Relaxed structures: MoSe2 on PtO2

In the stack, the two sheets are strained by up to about 3% to share a cell.

The stack (Mo12O26Pt13Se24), relaxed in r2SCAN+rVV10:
75
Lattice="11.3493 0 0 -5.6747 9.8288 0 0 0 22.2625" pbc="T T F"
O 6.546 0.252 7.018
O 3.492 1.011 7.018
O 0.436 1.766 7.018
O 8.73 2.519 7.018
O 5.676 3.277 7.018
O 2.62 4.034 7.019
O -0.436 4.788 7.019
O 7.86 5.543 7.018
O 4.803 6.3 7.018
O 1.746 7.056 7.019
O -1.31 7.813 7.019
O -4.364 8.569 7.017
O 3.927 9.323 7.017
Pt -0.001 0 7.944
Pt 8.293 0.755 7.949
Pt 5.238 1.513 7.949
Pt 2.182 2.27 7.949
Pt 7.422 3.779 7.949
Pt 4.366 4.536 7.949
Pt -1.744 6.048 7.95
Pt 6.55 6.804 7.946
Pt 3.492 7.56 7.949
Pt -2.619 9.074 7.948
Pt -0.873 3.024 7.95
Pt 1.31 5.293 7.952
Pt 0.436 8.316 7.95
O 1.742 0.507 8.873
O 10.036 1.257 8.876
O 6.984 2.016 8.882
O 3.928 2.773 8.881
O 0.87 3.529 8.881
O -2.182 4.286 8.881
O 6.116 5.04 8.878
O 3.058 5.793 8.88
O 0.001 6.554 8.882
O -3.052 7.313 8.874
O 5.241 8.062 8.871
O 2.183 8.817 8.879
O -0.873 9.58 8.88
Se 2.205 0.167 11.938
Se 7.876 0.174 11.931
Se -0.631 1.812 11.934
Se 5.039 1.806 11.929
Se 2.203 3.447 11.929
Se 7.875 3.447 11.929
Se -0.635 5.083 11.928
Se 5.033 5.085 11.932
Se -3.477 6.718 11.936
Se 2.198 6.725 11.929
Se -0.636 8.356 11.93
Se 5.036 8.364 11.94
Mo 0.311 0.171 13.605
Mo 5.984 0.17 13.601
Mo 3.149 1.809 13.603
Mo 8.822 1.809 13.602
Mo 0.311 3.447 13.603
Mo 5.984 3.446 13.601
Mo -2.527 5.083 13.603
Mo 3.146 5.085 13.603
Mo 0.309 6.722 13.603
Mo 5.983 6.722 13.604
Mo -2.527 8.359 13.604
Mo 3.145 8.362 13.604
Se 2.202 0.17 15.275
Se 7.876 0.17 15.274
Se -0.636 1.808 15.274
Se 5.039 1.808 15.274
Se 2.202 3.446 15.274
Se 7.876 3.446 15.274
Se -0.636 5.084 15.274
Se 5.039 5.084 15.274
Se -3.474 6.722 15.275
Se 2.201 6.723 15.274
Se -0.636 8.361 15.274
Se 5.038 8.361 15.275
